Relaxed crystal structures

CaAl2O4 (P21/c), relaxed in SCAN:
{"group": "P2_1/c", "cell": {"a": 7.909, "b": 8.58, "c": 10.255, "beta": 94.99}, "sites": [["Ca", "4e", 0.0005, 0.2137, 0.1281], ["Ca", "4e", 0.4651, 0.241, 0.1462], ["Al", "4e", 0.1785, 0.5555, 0.1388], ["Al", "4e", 0.2258, 0.059, 0.368], ["Al", "4e", 0.2928, 0.6081, 0.6161], ["Al", "4e", 0.3042, 0.0976, 0.8901], ["O", "4e", 0.0214, 0.5163, 0.8292], ["O", "4e", 0.1499, 0.7423, 0.0729], ["O", "4e", 0.2138, 0.0654, 0.039], ["O", "4e", 0.2307, 0.2442, 0.2917], ["O", "4e", 0.2707, 0.0781, 0.5374], ["O", "4e", 0.2846, 0.5752, 0.2972], ["O", "4e", 0.3503, 0.5666, 0.7822], ["O", "4e", 0.4881, 0.6573, 0.5603]]}
